Relaxed point defects in La2Si2O7 (P-1)

Each is one defect in a periodic cell, named by the atoms that it adds and removes. Nearby atoms may have rearranged, and its site needn't be the most stable one. Unless it was free, the lattice is the bulk crystal's, which may come from another functional.

La in place of one O atom (La17O55Si16, charge +2, atomic moments summing to 0.7 μB), loosely relaxed in r2SCAN:
88
Lattice="6.691 -6.8692 0.002 6.9499 6.8785 -0.0353 0.4012 1.5871 12.4097" pbc="T T T"
O 11.611 0.625 0.147
O 4.89 0.695 0.28
O 2.648 2.234 0.472
O 6.887 4.791 0.523
O 9.652 2.416 0.61
O 6.672 -1.928 0.822
Si 8.019 5.854 1.019
Si 8.108 -1.079 1.171
Si 10.811 1.503 1.278
Si 3.891 1.641 1.263
La 4.141 -2.228 1.419
La 11.431 -1.659 1.672
O 0.461 0.282 1.692
La 7.384 -4.247 1.921
La 7.558 2.838 1.871
O 9.05 -2.176 2.008
O 4.943 2.654 2.032
O 4.871 -4.349 2.106
O 8.867 4.928 2.107
O 10.342 0.44 2.38
O 3.483 0.573 2.416
La 5.953 -0.013 2.522
O 6.535 4.494 3.611
O 6.423 -2.246 3.658
O 9.009 2.921 4.077
O 6.825 1.405 4.247
O 6.679 -5.373 4.26
O 8.873 -3.922 4.25
O 11.062 -1.139 4.308
La 8.705 -1.488 4.448
O 4.261 -1.015 4.36
La 11.28 1.453 4.443
La 8.725 5.472 4.448
La 4.249 1.664 4.624
Si 5.395 -2.04 4.919
Si 5.577 4.821 4.882
Si 8.12 1.967 5.059
Si 7.893 -4.873 5.154
O 9.087 0.733 5.507
O 4.794 -3.35 5.606
O 2.176 0.758 5.603
O 5.013 3.562 5.705
O 6.534 5.733 5.891
O 6.371 -1.214 5.983
O 7.699 2.8 6.426
O 7.488 -4.039 6.517
O 9.076 -1.907 6.746
O 9.22 4.947 6.731
O 4.933 0.877 6.843
O 11.775 0.875 6.829
Si 5.919 -0.346 7.314
Si 6.057 6.51 7.286
Si 8.496 -3.175 7.541
Si 8.639 3.663 7.507
La 2.739 0.111 7.947
La 9.605 0.117 7.921
La 5.316 -3.796 8.005
O 7.196 0.207 8.115
O 2.995 2.741 8.07
O 9.823 2.73 8.104
La 5.479 3.004 8.096
O 7.31 7.042 8.135
O 5.157 5.521 8.209
O 5.017 -1.291 8.287
O 7.525 -2.847 8.801
O 7.655 3.971 8.763
O 10.545 0.975 9.942
O 3.627 1.076 9.94
O 4.949 -3.408 10.316
O 9.22 5.731 10.294
O 9.162 -1.186 10.35
La 6.669 -0.869 10.404
O 5.111 3.579 10.389
La 6.717 5.951 10.418
O 6.86 1.535 10.578
O 6.888 -5.318 10.697
La 9.425 3.124 10.651
La 2.495 3.164 10.653
Si 3.274 -0.074 11.003
Si 10.159 -0.121 11.074
Si 6.015 -4.124 11.329
Si 6.16 2.761 11.336
O 4.609 -0.759 11.581
O 7.05 -2.955 11.845
O 11.451 -0.72 11.811
O 7.333 3.797 11.84
O 9.335 0.819 12.165
O 2.608 0.761 12.276

La in place of one O atom (La17O55Si16, charge +4, atomic moments summing to 0.6 μB), loosely relaxed in r2SCAN:
88
Lattice="6.691 -6.8692 0.002 6.9499 6.8785 -0.0353 0.4012 1.5871 12.4097" pbc="T T T"
O 4.982 0.507 0.089
O 11.586 0.703 0.241
La 3.44 2.778 0.419
O 9.539 2.438 0.521
O 6.578 -2.04 0.56
O 6.918 4.852 0.583
Si 7.814 -1.1 0.977
Si 1.127 -0.972 1.053
Si 10.673 1.608 1.281
La 4.335 -1.948 1.609
Si 5.603 0.864 1.556
O 0.559 0.349 1.73
O 7.151 0.278 1.671
La 11.609 -1.34 1.847
O 5.434 2.467 1.767
O 8.819 -2.022 1.885
La 7.06 -4.206 2.097
La 7.761 2.909 2.053
O 8.971 5.057 2.117
O 4.699 -4.265 2.169
O 10.143 0.562 2.389
O 4.513 0.219 2.512
O 6.202 -2.34 3.573
O 6.433 4.548 3.607
O 8.81 -3.98 3.98
O 6.846 1.485 4.2
O 8.993 3.004 4.21
O 6.643 -5.438 4.262
O 10.955 -1.147 4.283
La 8.499 -1.413 4.383
La 11.2 1.505 4.52
La 8.601 5.516 4.528
O 4.001 -1.162 4.56
La 4.467 1.411 4.592
Si 5.279 -2.073 4.905
Si 5.447 4.788 4.9
Si 7.935 -4.878 5.043
Si 8.064 1.991 5.11
O 9.04 0.742 5.517
O 2.222 0.793 5.555
O 4.828 -3.404 5.688
O 4.937 3.482 5.664
O 6.329 -1.194 5.872
O 6.411 5.678 5.927
O 7.516 -3.979 6.356
O 7.625 2.753 6.514
O 9.111 -1.889 6.625
O 11.738 0.865 6.847
O 9.118 4.945 6.75
O 5.009 0.86 6.89
Si 5.946 -0.425 7.294
Si 6.026 6.504 7.313
Si 8.51 -3.158 7.392
Si 8.579 3.661 7.539
La 2.777 0.058 7.881
La 9.581 0.118 7.866
La 5.319 -3.843 8.01
O 2.962 2.721 7.982
O 7.259 -0.018 8.112
O 9.797 2.758 8.116
La 5.419 3.01 8.061
O 7.302 7.064 8.117
O 4.995 -1.366 8.225
O 5.135 5.549 8.288
O 7.545 -2.847 8.683
O 7.604 4.019 8.79
O 3.62 1.019 9.893
O 10.433 0.972 9.946
O 6.568 1.595 10.134
La 2.229 2.922 10.345
O 4.98 -3.3 10.375
La 6.552 -0.928 10.412
O 9.162 5.777 10.359
La 6.715 5.99 10.39
O 13.695 1.565 10.633
La 9.399 3.271 10.607
O 4.872 3.702 10.567
O 9.154 -1.304 10.831
Si 3.267 -0.054 11.047
Si 6.091 2.74 11.131
Si 10.021 0.031 11.158
Si 5.973 -4.093 11.392
O 7.262 3.754 11.648
O 4.558 -0.729 11.7
O 7.131 -3.045 11.902
O 11.329 -0.501 11.999
O 9.091 1.047 12.11
O 2.57 0.925 12.22

La in place of one O atom (La17O55Si16, charge -2, atomic moments summing to 0.6 μB), loosely relaxed in r2SCAN:
88
Lattice="6.691 -6.8692 0.002 6.9499 6.8785 -0.0353 0.4012 1.5871 12.4097" pbc="T T T"
O 11.665 0.675 0.066
O 4.87 0.68 0.214
O 2.649 2.182 0.46
O 9.582 2.302 0.476
O 6.928 4.803 0.515
O 6.755 -1.95 0.83
Si 8.06 5.836 1.056
Si 8.132 -0.994 1.208
Si 10.865 1.613 1.165
Si 3.956 1.655 1.231
La 4.333 -1.815 1.572
O 0.516 0.31 1.649
La 11.461 -1.612 1.68
O 4.858 -4.15 1.923
La 7.394 -4.189 1.937
La 7.583 2.734 1.923
O 4.918 2.793 1.873
O 9.105 -2.139 1.997
O 8.922 4.92 2.128
O 10.532 0.52 2.287
O 3.575 0.608 2.404
La 6.359 0.129 2.892
O 6.504 4.739 3.567
O 6.333 -2.353 3.707
O 6.456 2.201 4.121
O 8.955 2.816 4.09
O 8.814 -3.993 4.204
O 6.589 -5.357 4.251
O 11.035 -1.026 4.328
O 4.194 -1.036 4.394
La 11.151 1.477 4.406
La 8.645 -1.376 4.463
La 8.736 5.212 4.541
La 4.235 1.674 4.558
Si 5.312 -2.077 4.935
Si 7.922 1.63 4.884
Si 5.536 4.906 4.865
Si 7.848 -4.939 5.122
O 4.593 -3.365 5.567
O 2.094 0.675 5.598
O 9.288 0.799 5.69
O 4.885 3.693 5.702
O 6.537 5.714 5.936
O 6.194 -1.513 6.229
O 7.659 2.707 6.406
O 7.47 -4.098 6.508
O 9.034 -1.935 6.796
O 4.947 0.855 6.84
O 9.246 4.859 6.838
O 11.895 0.94 6.892
Si 6.1 6.527 7.316
Si 5.906 -0.36 7.37
Si 8.46 -3.224 7.538
Si 8.594 3.526 7.488
La 5.256 -3.67 7.891
La 2.758 0.082 7.945
La 9.646 0.107 7.873
La 5.472 3.066 7.957
O 7.218 0.141 8.136
O 2.968 2.69 8.063
O 9.802 2.658 8.144
O 5.164 5.549 8.223
O 7.38 6.937 8.188
O 4.976 -1.175 8.453
O 7.489 -2.914 8.803
O 7.621 3.883 8.754
O 10.553 0.933 9.949
O 3.605 1.011 9.969
O 4.977 -3.426 10.234
O 5.094 3.496 10.305
O 9.179 -1.239 10.379
O 9.258 5.664 10.354
La 6.759 5.915 10.447
La 6.691 -0.887 10.461
O 6.913 1.503 10.603
O 6.932 -5.339 10.661
La 9.389 3.04 10.67
La 2.526 3.109 10.669
Si 10.176 -0.16 11.079
Si 3.309 -0.136 11.062
Si 6.052 -4.126 11.242
Si 6.153 2.738 11.294
O 4.655 -0.752 11.681
O 7.285 3.835 11.739
O 7.093 -2.965 11.76
O 11.488 -0.754 11.781
O 9.38 0.794 12.163
O 2.637 0.758 12.295

Si in place of one O atom (La16O55Si17, charge +2), loosely relaxed in r2SCAN:
88
Lattice="6.691 -6.8692 0.002 6.9499 6.8785 -0.0353 0.4012 1.5871 12.4097" pbc="T T T"
O 11.566 0.765 0.14
O 4.75 0.699 0.2
O 2.648 2.309 0.451
O 9.469 2.338 0.528
O 6.894 4.722 0.485
O 6.752 -2.072 0.795
Si 8.01 5.799 1.003
Si 10.763 1.701 1.249
Si 8.057 -1.212 1.267
Si 3.901 1.682 1.25
La 4.365 -1.593 1.562
La 11.462 -1.499 1.629
O 0.307 0.149 1.709
La 7.374 -4.382 1.834
La 7.497 2.791 1.777
O 4.793 -4.094 2.033
O 4.893 2.746 1.997
O 8.932 4.906 2.039
O 9.085 -2.142 2.116
O 10.364 0.591 2.365
O 3.299 0.651 2.361
Si 6.621 -0.101 2.84
O 6.522 -1.731 3.603
O 6.58 4.413 3.571
O 9.003 2.844 4.019
O 7.028 1.07 4.114
O 6.736 -5.406 4.221
O 8.912 -3.979 4.19
O 11.172 -1.096 4.212
O 4.165 -1.051 4.365
La 4.355 1.484 4.367
La 11.332 1.496 4.378
La 8.708 5.42 4.402
La 8.909 -1.628 4.559
Si 5.598 4.765 4.813
Si 5.43 -1.887 4.892
Si 8.226 1.84 5.009
Si 7.969 -4.927 5.119
O 5.016 -3.321 5.434
O 9.215 0.669 5.523
O 2.239 0.703 5.557
O 4.93 3.513 5.558
O 6.527 5.631 5.889
O 6.406 -1.175 6.007
O 7.692 2.687 6.326
O 7.566 -4.065 6.477
O 9.227 4.873 6.661
O 4.982 0.891 6.808
O 11.85 0.888 6.794
O 9.14 -1.937 6.85
Si 5.949 -0.315 7.337
Si 6.087 6.495 7.252
Si 8.636 3.584 7.42
Si 8.52 -3.233 7.569
La 5.335 -3.773 7.947
La 2.784 0.067 7.921
La 9.632 0.14 7.981
O 9.849 2.678 8
La 5.447 3.03 7.98
O 3.012 2.683 8.103
O 7.372 6.965 8.086
O 7.23 0.187 8.155
O 5.146 5.56 8.201
O 5.02 -1.28 8.268
O 7.648 3.893 8.671
O 7.521 -2.911 8.803
O 3.64 1.009 9.947
O 10.393 1.058 10.035
O 4.962 -3.325 10.261
O 5.103 3.573 10.306
O 9.201 5.713 10.339
La 6.665 5.935 10.393
O 9.089 -1.135 10.45
La 6.596 -0.926 10.45
O 6.79 1.457 10.613
O 13.628 1.467 10.591
La 9.391 3.187 10.644
La 2.56 3.158 10.66
Si 3.254 -0.088 11.059
Si 10.056 -0.045 11.173
Si 5.964 -4.133 11.277
Si 6.088 2.718 11.299
O 7.106 -3.066 11.792
O 4.562 -0.714 11.758
O 11.4 -0.632 11.827
O 7.254 3.754 11.818
O 2.507 0.863 12.222
O 9.274 0.895 12.337

Si in place of one O atom (La16O55Si17, charge +4), loosely relaxed in r2SCAN:
88
Lattice="6.691 -6.8692 0.002 6.9499 6.8785 -0.0353 0.4012 1.5871 12.4097" pbc="T T T"
Si 9.759 -3.356 0.226
O 11.615 0.672 0.166
O 4.878 0.65 0.297
O 6.62 -2.005 0.49
O 9.449 2.21 0.535
O 6.983 4.634 0.531
Si 7.9 -1.177 0.971
Si 8.121 5.683 1.043
Si 10.758 1.623 1.24
Si 4.059 1.673 1.283
O 8.973 -2.476 1.431
La 4.553 -1.637 1.705
O 0.368 -0.014 1.846
La 11.869 -1.346 1.927
La 7.536 2.517 1.941
O 4.776 -4.14 1.977
O 4.983 2.8 1.985
O 9.099 4.846 2.043
La 7.146 -4.467 2.088
O 7.691 -0.142 2.144
O 3.262 0.773 2.321
O 10.461 0.548 2.417
O 6.329 -2.425 3.549
O 6.518 4.476 3.67
O 8.783 -3.883 4.126
O 8.984 2.925 4.131
O 4.205 -1.078 4.216
O 6.769 1.502 4.223
O 6.654 -5.418 4.282
La 8.519 -1.388 4.302
O 11.013 -1.18 4.3
La 8.69 5.436 4.392
La 4.399 1.538 4.494
La 11.188 1.542 4.502
Si 5.37 -2.048 4.822
Si 5.508 4.772 4.936
Si 7.929 -4.869 5.111
Si 8.04 1.984 5.073
O 9.017 0.721 5.478
O 2.231 0.769 5.531
O 4.791 -3.308 5.635
O 4.959 3.487 5.717
O 6.367 -1.183 5.845
O 6.487 5.673 5.926
O 7.51 -4.063 6.498
O 7.666 2.753 6.492
O 9.075 -1.915 6.64
O 9.192 4.92 6.694
O 4.979 0.847 6.839
O 11.783 0.864 6.831
Si 5.96 -0.396 7.258
Si 6.058 6.486 7.301
Si 8.535 -3.173 7.467
Si 8.638 3.65 7.507
La 2.787 0.047 7.85
La 9.589 0.113 7.757
La 5.337 -3.821 7.978
O 7.243 0.069 8.108
O 2.998 2.71 8.055
O 9.841 2.729 8.101
La 5.477 2.975 8.062
O 7.337 6.994 8.137
O 5.043 -1.365 8.206
O 5.145 5.522 8.249
O 7.638 -2.822 8.799
O 7.669 3.984 8.782
O 3.632 0.934 9.933
O 10.539 0.857 9.895
O 5.035 -3.301 10.349
La 6.454 -0.951 10.446
O 6.579 1.469 10.425
O 9.183 5.7 10.395
La 6.747 5.903 10.378
La 2.384 2.892 10.453
O 4.94 3.618 10.472
O 13.711 1.499 10.581
La 9.394 3.271 10.624
Si 3.252 -0.111 11.111
O 9.299 -1.375 11.179
Si 10.116 0.109 11.185
Si 6.026 -4.143 11.342
Si 6.049 2.711 11.281
O 7.264 3.699 11.75
O 4.529 -0.748 11.826
O 7.205 -3.135 11.896
O 11.311 -0.611 12.129
O 9.164 1.059 12.105
O 2.492 0.904 12.211

Si in place of one O atom (La16O55Si17, charge +6), loosely relaxed in r2SCAN:
88
Lattice="6.691 -6.8692 0.002 6.9499 6.8785 -0.0353 0.4012 1.5871 12.4097" pbc="T T T"
O 11.691 0.764 0.195
O 4.803 0.768 0.281
O 2.606 2.353 0.468
O 6.917 4.622 0.475
O 9.286 1.604 0.604
O 6.578 -2.173 0.839
Si 8.061 5.656 0.969
Si 10.906 1.774 1.167
Si 3.879 1.76 1.257
La 4.248 -1.477 1.512
Si 9.015 0.27 1.584
La 11.725 -1.518 1.682
O 9.024 -1.397 1.705
O 0.315 -0.031 1.713
La 7.336 -4.641 1.806
O 7.41 0.281 1.879
O 4.681 -3.988 2.032
Si 7.335 -1.401 1.957
La 7.279 2.795 2.05
O 4.835 2.852 2.03
O 8.957 4.773 2.026
O 10.392 0.636 2.369
O 3.333 0.688 2.355
O 6.846 -1.888 3.444
O 6.564 4.539 3.623
O 8.845 -3.981 3.956
O 4.411 -1.027 4.039
O 9.033 2.858 4.079
O 6.693 -5.433 4.202
O 11.169 -0.947 4.177
O 6.779 1.551 4.166
La 4.416 1.537 4.412
La 8.784 5.417 4.429
La 11.274 1.624 4.535
Si 5.635 -1.82 4.709
La 9.045 -1.775 4.893
Si 5.557 4.904 4.853
Si 7.981 -4.91 5.01
Si 8.085 1.913 5.036
O 5.165 -3.212 5.319
O 2.267 0.738 5.486
O 9.047 0.664 5.501
O 4.682 3.718 5.515
O 6.517 -1.024 5.843
O 6.482 5.652 5.99
O 7.703 -3.925 6.332
O 7.645 2.791 6.375
O 9.301 4.886 6.651
O 5.017 0.97 6.795
O 11.812 0.962 6.808
O 9.21 -1.934 7.119
Si 6.006 -0.252 7.243
Si 6.089 6.602 7.314
Si 8.606 3.65 7.416
Si 8.505 -3.29 7.653
La 5.307 -3.644 7.848
La 2.833 0.083 7.902
La 5.37 3.177 7.937
La 9.59 0.232 7.986
O 9.786 2.704 8.047
O 5.085 -1.272 8.133
O 7.407 7.08 8.079
O 7.249 0.19 8.159
O 2.963 2.587 8.197
O 5.143 5.738 8.345
O 7.619 3.992 8.666
O 7.426 -3.042 8.821
O 3.851 0.813 10.001
O 11.852 3.338 10.177
O 5.092 3.446 10.287
O 9.187 5.66 10.285
O 9.116 -1.453 10.38
La 6.549 -0.932 10.404
O 10.028 0.964 10.38
La 9.235 3.195 10.449
La 6.753 5.908 10.367
O 13.774 1.403 10.724
La 2.527 2.93 10.681
O 6.91 1.394 10.817
Si 10.152 -0.467 11.027
Si 3.308 -0.261 11.056
Si 6.01 -4.178 11.215
Si 6.122 2.704 11.326
O 7.079 -3.051 11.741
O 7.259 3.805 11.758
O 4.455 -1.072 11.853
O 11.397 -0.717 11.935
O 2.594 0.745 12.233

Si in place of one O atom (La16O55Si17, charge -2), loosely relaxed in r2SCAN:
88
Lattice="6.691 -6.8692 0.002 6.9499 6.8785 -0.0353 0.4012 1.5871 12.4097" pbc="T T T"
O 4.69 0.728 0.104
O 11.559 0.674 0.123
O 6.836 -2.372 0.481
O 2.637 2.257 0.503
O 6.849 4.819 0.499
O 9.467 2.262 0.565
Si 8.025 5.825 1.028
Si 7.882 -1.248 1.129
Si 10.782 1.638 1.242
Si 3.927 1.646 1.26
La 11.356 -1.594 1.658
La 4.669 -1.641 1.757
O 0.418 0.19 1.805
La 7.384 -4.346 1.941
O 4.829 -4.162 1.958
O 8.994 -2.16 1.999
O 4.854 2.789 1.963
La 7.46 2.827 1.955
O 8.998 4.952 2.014
O 3.447 0.576 2.383
O 10.482 0.553 2.397
Si 6.913 0.131 2.535
O 6.448 4.623 3.552
O 6.298 -2.791 3.787
O 8.875 -4.026 4.088
O 9.143 3.078 4.222
O 4.157 -1.286 4.315
O 10.98 -1.087 4.333
La 8.656 5.562 4.347
O 6.766 -5.639 4.425
La 8.546 -1.525 4.364
La 4.577 1.379 4.355
La 11.313 1.495 4.434
O 6.776 2.022 4.426
Si 5.463 4.797 4.842
Si 5.345 -2.203 4.947
Si 8.036 -4.945 5.119
Si 8.187 2.116 5.123
O 9.058 0.789 5.497
O 2.372 0.738 5.589
O 4.872 3.522 5.615
O 4.78 -3.408 5.855
O 6.315 -1.228 5.909
O 6.458 5.593 5.931
O 7.624 -4.077 6.476
O 7.806 2.794 6.602
O 9.196 5.024 6.738
O 9.064 -1.865 6.803
O 11.75 0.831 6.82
O 4.993 0.852 6.861
Si 5.924 -0.416 7.303
Si 6.047 6.479 7.266
Si 8.548 -3.187 7.54
Si 8.713 3.755 7.587
La 2.802 0.136 7.931
La 9.55 0.158 7.888
La 5.511 3.05 7.917
O 7.341 7.03 8.033
La 5.388 -3.937 8.107
O 7.204 0.092 8.125
O 3.071 2.769 8.098
O 9.907 2.852 8.192
O 5.011 -1.358 8.258
O 5.152 5.549 8.254
O 7.549 -2.941 8.8
O 7.686 4.041 8.817
O 3.661 1.025 9.97
O 10.397 1.038 9.962
O 5.147 3.573 10.245
O 9.103 -1.166 10.347
O 4.947 -3.225 10.377
O 13.408 1.456 10.385
O 9.242 5.733 10.393
La 6.689 5.897 10.421
La 6.567 -0.991 10.495
O 6.814 1.47 10.585
La 2.652 3.197 10.685
La 9.375 3.169 10.733
Si 10.056 -0.075 11.093
Si 3.265 -0.042 11.123
Si 5.941 -4.173 11.274
Si 6.109 2.729 11.281
O 7.171 -3.231 11.752
O 11.381 -0.688 11.761
O 4.567 -0.622 11.85
O 7.239 3.8 11.792
O 9.255 0.828 12.228
O 2.393 0.938 12.153

Si in place of one O atom (La16O55Si17, charge -4), loosely relaxed in r2SCAN:
88
Lattice="6.691 -6.8692 0.002 6.9499 6.8785 -0.0353 0.4012 1.5871 12.4097" pbc="T T T"
O 4.864 0.781 0.161
O 11.789 0.825 0.298
O 6.815 4.841 0.542
O 2.675 2.252 0.586
O 9.627 2.567 0.577
O 6.577 -2.331 0.866
Si 8.03 5.79 1.048
Si 3.973 1.624 1.284
Si 10.779 1.707 1.287
La 11.042 -1.586 1.481
Si 7.621 -1.183 1.482
La 4.524 -1.722 1.764
La 7.459 2.69 1.798
O 0.588 0.194 1.878
La 7.355 -4.342 2.012
O 4.923 2.732 2.005
O 8.938 4.832 2.032
O 4.807 -4.176 2.19
O 8.739 -2.159 2.283
O 3.6 0.513 2.407
O 10.326 0.618 2.408
O 6.655 -0.418 2.562
O 6.527 4.468 3.495
O 6.397 -2.803 3.907
O 8.975 -4.062 4.167
O 10.969 -1.229 4.23
O 6.904 1.658 4.172
O 9.138 3.02 4.165
O 4.182 -1.369 4.303
La 8.627 5.514 4.312
O 6.812 -5.627 4.355
La 4.597 1.34 4.438
La 11.335 1.441 4.427
La 8.456 -1.499 4.48
Si 5.503 4.709 4.732
Si 5.335 -2.283 5.001
Si 8.189 2.039 5.03
Si 8.068 -4.991 5.125
O 9.076 0.732 5.432
O 5.017 3.407 5.536
O 2.38 0.672 5.588
O 6.501 5.616 5.744
O 4.775 -3.503 5.875
O 6.266 -1.253 5.939
O 7.592 -4.161 6.469
O 7.745 2.745 6.468
O 9.182 4.973 6.634
O 9.011 -1.939 6.737
O 11.746 0.722 6.701
O 4.966 0.807 6.873
Si 6.037 6.371 7.145
Si 5.846 -0.496 7.366
Si 8.521 -3.25 7.512
Si 8.698 3.689 7.457
La 9.572 0.129 7.91
La 2.779 0.076 7.967
O 3.065 2.716 8.012
O 9.884 2.759 8.05
O 5.195 5.3 7.988
O 7.266 7.014 7.976
O 7.146 0.006 8.148
La 5.511 2.937 8.085
La 5.394 -4.168 8.196
O 4.829 -1.42 8.197
O 7.716 4.066 8.692
O 7.527 -3.015 8.761
O 11.347 0.634 9.524
O 3.634 1.191 9.961
O 9.385 -1.236 10.06
O 6.483 1.822 10.201
O 11.863 3.468 10.348
O 4.964 3.828 10.344
O 9.273 5.913 10.325
La 6.58 6.119 10.361
La 9.422 3.418 10.529
O 6.843 -5.235 10.652
La 7.048 -0.439 10.709
Si 10.184 0.141 10.716
La 2.556 3.302 10.65
Si 3.348 0.073 11.094
Si 6.031 2.97 11.226
Si 6.054 -4.019 11.362
O 11.366 -0.563 11.702
O 4.694 -0.498 11.743
O 7.185 4.01 11.713
O 7.171 -2.914 11.778
Si 8.977 1.356 12.24
O 2.52 0.908 12.271

Si in place of one O atom (La16O55Si17, charge +3, atomic moments summing to 0.5 μB), loosely relaxed in r2SCAN:
88
Lattice="6.691 -6.8692 0.002 6.9499 6.8785 -0.0353 0.4012 1.5871 12.4097" pbc="T T T"
Si 9.667 -3.521 0.128
O 11.572 0.629 0.147
O 4.941 0.67 0.351
O 6.619 -1.998 0.489
O 9.46 2.208 0.545
O 6.954 4.616 0.548
Si 7.926 -1.201 0.967
Si 8.088 5.679 1.047
Si 10.767 1.602 1.241
Si 4.155 1.757 1.34
O 8.978 -2.504 1.369
La 4.553 -1.602 1.695
O 0.322 -0.015 1.821
La 11.797 -1.447 1.886
La 7.175 -4.47 2.019
O 4.792 -4.161 1.965
La 7.586 2.494 2.004
O 9.088 4.868 2.048
O 7.729 -0.177 2.157
O 5.168 2.678 2.221
O 3.299 0.813 2.323
O 10.475 0.524 2.418
O 6.335 -2.414 3.55
O 6.545 4.508 3.675
O 8.821 -3.84 4.126
O 9.013 2.924 4.147
O 4.206 -1.084 4.219
O 6.702 -5.414 4.257
La 8.507 -1.371 4.31
O 11.012 -1.207 4.286
O 6.844 1.427 4.275
La 8.692 5.47 4.389
La 4.448 1.529 4.481
La 11.255 1.519 4.481
Si 5.372 -2.054 4.818
Si 5.523 4.774 4.932
Si 7.968 -4.846 5.084
Si 8.098 1.972 5.107
O 9.096 0.731 5.514
O 2.261 0.789 5.519
O 4.794 -3.317 5.628
O 4.997 3.486 5.723
O 6.354 -1.187 5.858
O 6.482 5.696 5.926
O 7.521 -4.058 6.474
O 7.682 2.751 6.503
O 9.068 -1.899 6.656
O 9.182 4.939 6.7
O 11.789 0.873 6.843
O 4.986 0.859 6.855
Si 5.956 -0.393 7.27
Si 6.06 6.494 7.31
Si 8.523 -3.168 7.466
Si 8.631 3.668 7.515
La 2.782 0.083 7.849
La 9.6 0.109 7.801
La 5.337 -3.807 7.978
O 7.245 0.073 8.108
O 2.995 2.73 8.056
O 9.837 2.753 8.107
La 5.456 2.97 8.094
O 7.34 6.994 8.142
O 5.027 -1.351 8.213
O 5.145 5.53 8.258
O 7.59 -2.835 8.775
O 7.648 3.994 8.778
O 3.606 0.948 9.937
O 10.562 0.933 9.903
O 4.964 -3.312 10.33
O 6.551 1.488 10.425
O 9.176 5.703 10.393
La 6.725 5.889 10.398
La 6.472 -0.948 10.455
La 2.313 2.907 10.478
O 4.907 3.615 10.5
O 13.67 1.5 10.571
La 9.384 3.267 10.636
O 9.197 -1.273 10.976
Si 3.237 -0.103 11.11
Si 10.088 0.111 11.143
Si 5.955 -4.154 11.32
Si 6.035 2.724 11.306
O 7.259 3.724 11.726
O 4.522 -0.722 11.828
O 7.096 -3.117 11.872
O 11.237 -0.703 12.04
O 9.168 1.068 12.108
O 2.454 0.893 12.209

Si in place of one O atom (La16O55Si17, charge +1, atomic moments summing to 0.5 μB), loosely relaxed in r2SCAN:
88
Lattice="6.691 -6.8692 0.002 6.9499 6.8785 -0.0353 0.4012 1.5871 12.4097" pbc="T T T"
O 11.579 0.728 0.144
O 4.788 0.715 0.216
O 2.646 2.28 0.51
O 9.465 2.295 0.517
O 6.87 4.848 0.467
O 6.749 -1.948 0.774
Si 8.021 5.898 0.989
Si 10.761 1.665 1.241
Si 8.056 -1.089 1.25
Si 3.922 1.668 1.282
La 4.481 -1.635 1.716
La 11.425 -1.541 1.665
O 0.366 0.239 1.749
La 7.521 2.927 1.73
La 7.345 -4.285 1.921
O 4.789 -4.133 2.004
O 4.898 2.766 2.003
O 8.953 4.966 1.978
O 9.043 -2.083 2.088
O 3.403 0.603 2.402
O 10.373 0.573 2.374
Si 6.725 0.148 2.787
O 6.562 4.471 3.561
O 6.42 -2.609 3.69
O 7.085 1.432 3.963
O 9.172 2.977 4.071
O 8.949 -4.036 4.156
O 11.065 -1.188 4.245
O 6.778 -5.547 4.32
O 4.176 -1.287 4.28
La 4.413 1.413 4.414
La 11.37 1.444 4.418
La 8.688 5.484 4.376
La 8.679 -1.644 4.49
Si 5.556 4.733 4.817
Si 5.408 -2.169 4.881
Si 8.297 1.973 4.973
Si 8.023 -4.959 5.129
O 9.149 0.683 5.443
O 2.322 0.696 5.591
O 5 3.426 5.565
O 4.873 -3.426 5.729
O 6.366 -1.2 5.861
O 6.489 5.601 5.89
O 7.729 2.74 6.323
O 7.608 -4.072 6.466
O 9.202 4.933 6.672
O 9.128 -1.93 6.806
O 4.974 0.832 6.801
O 11.782 0.814 6.81
Si 5.941 -0.406 7.258
Si 6.058 6.444 7.254
Si 8.654 3.629 7.425
Si 8.544 -3.224 7.558
La 2.792 0.062 7.947
La 9.596 0.125 7.927
La 5.372 -3.911 8.046
O 9.844 2.705 8.022
La 5.47 2.97 8.002
O 7.21 0.136 8.082
O 3.038 2.704 8.111
O 7.337 6.979 8.066
O 5.04 -1.367 8.211
O 5.151 5.508 8.231
O 7.656 3.92 8.679
O 7.552 -2.908 8.801
O 3.712 1.011 9.951
O 10.406 1.057 9.991
O 4.914 -3.243 10.326
O 5.086 3.597 10.319
La 6.534 -0.894 10.435
O 9.214 5.76 10.364
La 6.653 5.973 10.392
O 9.048 -1.101 10.454
O 13.547 1.547 10.484
O 6.794 1.522 10.563
La 9.375 3.21 10.626
La 2.575 3.204 10.686
Si 3.269 -0.037 11.098
Si 10.049 -0.022 11.149
Si 5.941 -4.086 11.29
Si 6.089 2.757 11.306
O 7.09 -3.025 11.791
O 4.549 -0.657 11.845
O 11.379 -0.629 11.812
O 7.249 3.819 11.793
O 2.443 0.97 12.151
O 9.29 0.945 12.297
